Relaxed structures from a DFT study of MgCp2 adsorbed on bare β-Ga2O3(010)

They can include metastable forms and reference structures, such as a clean host or a free molecule. Learned potentials proposed many of the starting structures, and made any amorphous part.

A slab (C10Ga48H10MgO72), relaxed in r2SCAN+rVV10 with the first 40 atoms held:
141
Lattice="11.595 0 0 -2.9132 11.8541 0 0 0 29" pbc="T T F"
O 1.456 0.069 5.014
O 7.253 0.069 5.014
O 1.499 3.641 5.036
O 7.296 3.641 5.036
O 4.134 3.983 5
O 9.931 3.983 5
O -1.263 7.878 5.001
O 4.535 7.878 5.001
O 1.372 8.219 5.035
O 7.17 8.219 5.035
O 1.415 11.791 5.014
O 7.213 11.791 5.014
Ga 1.415 1.8 5.404
Ga 7.213 1.8 5.404
Ga -0.049 4.481 5.366
Ga 5.748 4.481 5.366
Ga 2.92 7.38 5.366
Ga 8.718 7.38 5.366
Ga 1.456 10.06 5.404
Ga 7.253 10.06 5.404
Ga 4.34 0.983 6.488
Ga 10.137 0.983 6.488
Ga 3.006 4.064 6.47
Ga 8.803 4.064 6.47
Ga -0.135 7.796 6.471
Ga 5.663 7.796 6.471
Ga -1.469 10.877 6.488
Ga 4.329 10.877 6.488
O 0.099 5.854 6.574
O 5.896 5.854 6.574
O 2.772 6.006 6.574
O 8.57 6.006 6.574
O 0.068 2.008 6.723
O 5.866 2.008 6.723
O 2.818 2.07 6.684
O 8.616 2.07 6.684
O 0.053 9.79 6.684
O 5.85 9.79 6.684
O 2.803 9.852 6.723
O 8.6 9.852 6.723
O -1.312 7.772 8.043
O 4.282 0.048 8.129
O 7.289 0.015 8.078
O 10.089 0 8.082
O 1.577 3.869 8.129
O 7.353 3.875 8.135
O 4.199 4.073 8.055
O 9.984 4.058 8.055
O 4.49 7.779 8.057
O 1.317 7.987 8.103
O 7.13 7.977 8.145
O -1.429 11.841 8.118
Ga 1.336 1.889 8.216
Ga 0.012 4.896 8.178
Ga 5.814 4.935 8.199
Ga 2.864 6.944 8.189
Ga 8.673 6.916 8.205
Ga 1.533 9.987 8.24
Ga 7.108 1.911 8.251
Ga 7.35 9.953 8.263
Ga 3.027 4.041 9.54
Ga -0.105 7.824 9.511
Ga 5.676 7.864 9.543
Ga 10.096 0.993 9.595
Ga 8.812 3.98 9.553
O 0.112 9.813 9.636
O 5.887 9.809 9.632
Ga 4.355 10.864 9.586
Ga 4.306 1.008 9.702
O 0.101 1.906 9.692
O 5.925 1.862 9.747
O 8.566 2.05 9.656
O 2.749 2.074 9.702
O 0.049 5.895 9.685
O 2.847 5.939 9.707
O 5.848 5.945 9.716
O 8.629 5.877 9.707
O 2.724 10.041 9.732
Ga -1.43 10.842 9.672
O 8.525 10.04 9.764
O -1.399 7.887 10.962
O 1.378 7.993 11.026
O 7.289 3.823 11.145
O 10.079 3.855 11.128
O 4.251 3.95 11.063
O 4.448 7.969 11.083
O 7.226 8.026 11.137
O 1.581 0.018 11.233
O 10.069 0.11 11.247
Ga 1.291 1.895 11.181
O 1.502 3.844 11.192
O 4.456 11.793 11.225
O 4.229 0.103 11.328
Ga -0.018 4.966 11.298
Ga 5.791 4.951 11.306
Ga 8.701 6.88 11.291
Ga 2.901 6.955 11.293
Ga 1.542 9.995 11.308
Ga 6.967 1.854 11.377
Ga 7.531 10.003 11.429
Ga -0.078 7.796 12.282
Ga 10.145 1.511 12.411
Ga 8.684 4.113 12.411
Ga 2.976 4.185 12.406
Ga 5.816 7.731 12.382
Ga 4.368 10.346 12.354
O 0.067 9.592 12.572
O 0.003 6.079 12.713
O 2.757 9.828 12.736
Ga 4.27 1.234 12.832
O 0.246 1.834 12.806
O 5.875 1.97 12.832
O 8.693 5.848 12.778
O 2.901 5.921 12.771
O 5.824 6 12.778
O 5.929 9.571 12.779
O 8.663 10.011 12.848
Ga -1.346 10.801 12.778
O 8.618 2.302 12.869
O 2.836 2.445 13.075
H 1.666 10.896 13.982
H -1.076 4.616 14.185
Mg 1.228 2.489 14.382
C 0.967 11.581 14.468
H 1.375 5.516 14.563
C -0.465 11.295 14.632
H -0.72 10.248 14.829
C -0.38 4.187 14.892
C 0.927 4.695 15.103
C 4.202 0.78 15.326
H 5.183 1.228 15.432
C 1.984 0.367 15.631
C -0.619 3.161 15.834
H 10.057 2.601 15.947
C 3.033 1.177 16.028
H 0.99 0.356 16.06
C 1.484 3.991 16.202
H 2.456 4.184 16.636
C 0.531 3.051 16.653
H 2.994 1.959 16.767
H 0.65 2.372 17.485

A slab (C10Ga48H10MgO72), relaxed in r2SCAN+rVV10 with the first 40 atoms held:
141
Lattice="11.595 0 0 -2.9132 11.8541 0 0 0 29" pbc="T T F"
O 1.456 0.069 5.014
O 7.253 0.069 5.014
O 1.499 3.641 5.036
O 7.296 3.641 5.036
O 4.134 3.983 5
O 9.931 3.983 5
O -1.263 7.878 5.001
O 4.535 7.878 5.001
O 1.372 8.219 5.035
O 7.17 8.219 5.035
O 1.415 11.791 5.014
O 7.213 11.791 5.014
Ga 1.415 1.8 5.404
Ga 7.213 1.8 5.404
Ga -0.049 4.481 5.366
Ga 5.748 4.481 5.366
Ga 2.92 7.38 5.366
Ga 8.718 7.38 5.366
Ga 1.456 10.06 5.404
Ga 7.253 10.06 5.404
Ga 4.34 0.983 6.488
Ga 10.137 0.983 6.488
Ga 3.006 4.064 6.47
Ga 8.803 4.064 6.47
Ga -0.135 7.796 6.471
Ga 5.663 7.796 6.471
Ga -1.469 10.877 6.488
Ga 4.329 10.877 6.488
O 0.099 5.854 6.574
O 5.896 5.854 6.574
O 2.772 6.006 6.574
O 8.57 6.006 6.574
O 0.068 2.008 6.723
O 5.866 2.008 6.723
O 2.818 2.07 6.684
O 8.616 2.07 6.684
O 0.053 9.79 6.684
O 5.85 9.79 6.684
O 2.803 9.852 6.723
O 8.6 9.852 6.723
O 4.18 4.08 8.05
O 4.302 0.032 8.127
O 7.288 0.018 8.076
O 10.081 0.006 8.084
O 1.553 3.88 8.123
O 9.961 4.058 8.094
O -1.314 7.788 8.056
O 4.484 7.783 8.061
O 1.299 7.976 8.111
O 7.105 7.981 8.115
O -1.423 11.851 8.085
Ga 7.112 1.922 8.242
O 7.345 3.878 8.166
Ga -0.01 4.907 8.196
Ga 5.796 4.929 8.202
Ga 2.858 6.945 8.191
Ga 8.66 6.938 8.179
Ga 1.532 9.973 8.23
Ga 7.332 9.953 8.234
Ga 1.331 1.906 8.251
Ga 2.996 4.03 9.539
Ga -0.112 7.815 9.537
Ga 10.117 1.018 9.592
Ga 8.79 4.019 9.625
Ga 5.66 7.84 9.552
Ga -1.456 10.835 9.587
Ga 4.319 10.853 9.569
Ga 4.308 1.014 9.693
O 0.141 1.858 9.744
O 5.937 1.866 9.748
O 2.759 2.051 9.665
O 8.552 2.052 9.692
O -0.01 5.897 9.726
O 2.815 5.942 9.701
O 5.853 5.934 9.719
O 8.638 5.931 9.689
O 0.112 9.806 9.659
O 5.875 9.816 9.652
O 2.732 9.944 9.704
O 8.516 9.989 9.722
O 4.275 3.974 11.012
O -1.385 8.008 11.031
O 7.111 8.027 11.049
O 1.498 3.849 11.105
O 4.397 7.944 11.104
O 1.327 7.95 11.088
O 9.996 0.066 11.192
O 7.353 3.861 11.249
O 10.012 3.889 11.207
Ga 8.673 7.005 11.21
O -1.355 11.741 11.216
O 4.365 11.718 11.222
O 4.263 0.024 11.274
Ga 1.345 1.845 11.342
Ga 7.077 1.845 11.291
Ga -0.019 4.907 11.326
Ga 5.813 4.94 11.316
Ga 2.874 6.886 11.323
Ga 1.522 9.952 11.272
Ga 7.315 10.004 11.298
Ga 2.961 4.069 12.345
Ga 4.259 10.216 12.287
Ga 10.124 1.419 12.431
Ga -0.073 7.707 12.375
Ga 5.79 7.692 12.395
Ga -1.537 10.332 12.377
Ga 8.75 4.268 12.581
O 2.842 2.241 12.65
O 8.59 6.067 12.699
O 2.652 9.743 12.728
Ga 4.293 1.09 12.811
O 0.155 1.897 12.784
O 5.875 1.996 12.765
O 8.463 2.01 12.777
O 2.838 5.801 12.771
O -0.063 5.983 12.789
O 5.761 5.97 12.811
O 0.006 9.523 12.803
O 5.831 9.525 12.79
O 8.434 9.89 12.772
H 10.217 4.988 14.241
Mg 7.096 1.995 14.252
H 0.574 11.177 14.373
C 4.174 0.127 14.634
C 9.548 4.207 14.604
H 3.093 10.713 14.794
H 7.615 5.322 14.856
H -0.618 2.56 15.053
C 8.205 4.442 15.072
C 2.597 11.629 15.074
C 9.996 2.989 15.197
C 3.797 1.291 15.426
H 2.843 1.795 15.358
C 7.853 3.375 15.909
C 5.934 0.721 15.99
C 8.974 2.481 15.985
C 4.868 1.672 16.191
H 6.958 3.333 16.513
H 6.844 0.663 16.574
H 9.032 1.589 16.596
H 4.896 2.525 16.854

A slab (C10Ga48H10MgO72), relaxed in r2SCAN+rVV10 with the first 40 atoms held:
141
Lattice="11.595 0 0 -2.9132 11.8541 0 0 0 29" pbc="T T F"
O 1.456 0.069 5.014
O 7.253 0.069 5.014
O 1.499 3.641 5.036
O 7.296 3.641 5.036
O 4.134 3.983 5
O 9.931 3.983 5
O -1.263 7.878 5.001
O 4.535 7.878 5.001
O 1.372 8.219 5.035
O 7.17 8.219 5.035
O 1.415 11.791 5.014
O 7.213 11.791 5.014
Ga 1.415 1.8 5.404
Ga 7.213 1.8 5.404
Ga -0.049 4.481 5.366
Ga 5.748 4.481 5.366
Ga 2.92 7.38 5.366
Ga 8.718 7.38 5.366
Ga 1.456 10.06 5.404
Ga 7.253 10.06 5.404
Ga 4.34 0.983 6.488
Ga 10.137 0.983 6.488
Ga 3.006 4.064 6.47
Ga 8.803 4.064 6.47
Ga -0.135 7.796 6.471
Ga 5.663 7.796 6.471
Ga -1.469 10.877 6.488
Ga 4.329 10.877 6.488
O 0.099 5.854 6.574
O 5.896 5.854 6.574
O 2.772 6.006 6.574
O 8.57 6.006 6.574
O 0.068 2.008 6.723
O 5.866 2.008 6.723
O 2.818 2.07 6.684
O 8.616 2.07 6.684
O 0.053 9.79 6.684
O 5.85 9.79 6.684
O 2.803 9.852 6.723
O 8.6 9.852 6.723
O 4.183 4.088 8.043
O 4.301 0.019 8.118
O 7.29 0.007 8.082
O 1.555 3.873 8.103
O 7.337 3.883 8.145
O 9.977 4.081 8.056
O -1.328 7.787 8.056
O 4.481 7.802 8.055
O 1.294 7.991 8.129
O 7.114 7.985 8.134
O -1.41 11.812 8.129
O 7.177 11.845 8.079
Ga 1.338 1.873 8.241
Ga 0.008 4.916 8.19
Ga 5.794 4.944 8.204
Ga 8.652 6.925 8.199
Ga 2.859 6.964 8.178
Ga 1.536 9.971 8.216
Ga 7.117 1.908 8.262
Ga 7.359 9.949 8.252
Ga 2.977 4.036 9.511
Ga 8.791 3.996 9.543
Ga -0.155 7.819 9.54
Ga 10.112 0.996 9.588
O 2.76 2.047 9.635
O 8.581 2.051 9.632
Ga 5.654 7.88 9.552
Ga 4.371 10.867 9.594
Ga 4.302 1.018 9.671
O 0.149 1.818 9.733
O 0.025 5.922 9.707
O 8.619 5.915 9.716
O 2.822 5.965 9.685
O 5.838 5.983 9.706
O 0.123 9.787 9.702
O 5.9 9.81 9.655
O 2.772 9.954 9.69
O 8.542 9.999 9.748
Ga -1.434 10.853 9.703
O 5.942 1.822 9.762
O 1.494 3.868 11.026
O 4.271 3.974 10.961
O 7.242 3.835 11.137
O 10.02 3.892 11.083
O -1.379 7.91 11.063
O 4.389 8.002 11.126
O 7.181 8.038 11.145
O 10.012 0.067 11.226
O 1.372 8.017 11.193
Ga 1.583 9.966 11.18
O 1.292 11.842 11.232
O 4.399 11.752 11.245
Ga 1.331 1.865 11.31
Ga -0.028 4.906 11.294
Ga 5.767 4.981 11.29
Ga 2.891 6.893 11.298
Ga 8.676 6.909 11.306
O -1.355 11.757 11.329
Ga 6.938 1.859 11.427
Ga 7.503 10.006 11.38
Ga 2.951 4.065 12.282
Ga 10.101 1.514 12.356
Ga 8.652 4.129 12.382
Ga -0.103 7.676 12.406
Ga 5.783 7.748 12.409
Ga 4.325 10.355 12.412
O 2.807 2.268 12.57
O 0.116 2.032 12.738
O 2.87 5.781 12.715
Ga 4.22 1.06 12.777
O 5.806 1.849 12.847
O 8.539 2.29 12.779
O -0.026 5.94 12.773
O 8.646 5.86 12.779
O 5.777 6.014 12.776
O 8.595 9.892 12.834
O 2.629 10.029 12.803
Ga -1.394 10.628 12.836
O 5.853 9.562 12.862
O 0.038 9.413 13.079
H 1.208 0.964 13.992
H 3.959 7.253 14.167
Mg 1.65 9.372 14.38
C 1.912 0.279 14.472
C 3.342 0.571 14.632
H 1.519 6.351 14.591
H 3.596 1.619 14.826
C 3.275 7.687 14.882
C 1.973 7.177 15.119
C -1.317 11.079 15.331
H -2.296 10.627 15.439
C 0.901 11.501 15.63
C 3.525 8.722 15.811
H 4.444 9.286 15.906
C -0.143 10.685 16.028
H 1.896 11.517 16.056
C 1.431 7.889 16.22
C 2.388 8.837 16.646
H 0.467 7.699 16.67
H -0.098 9.903 16.766
H 2.281 9.525 17.474
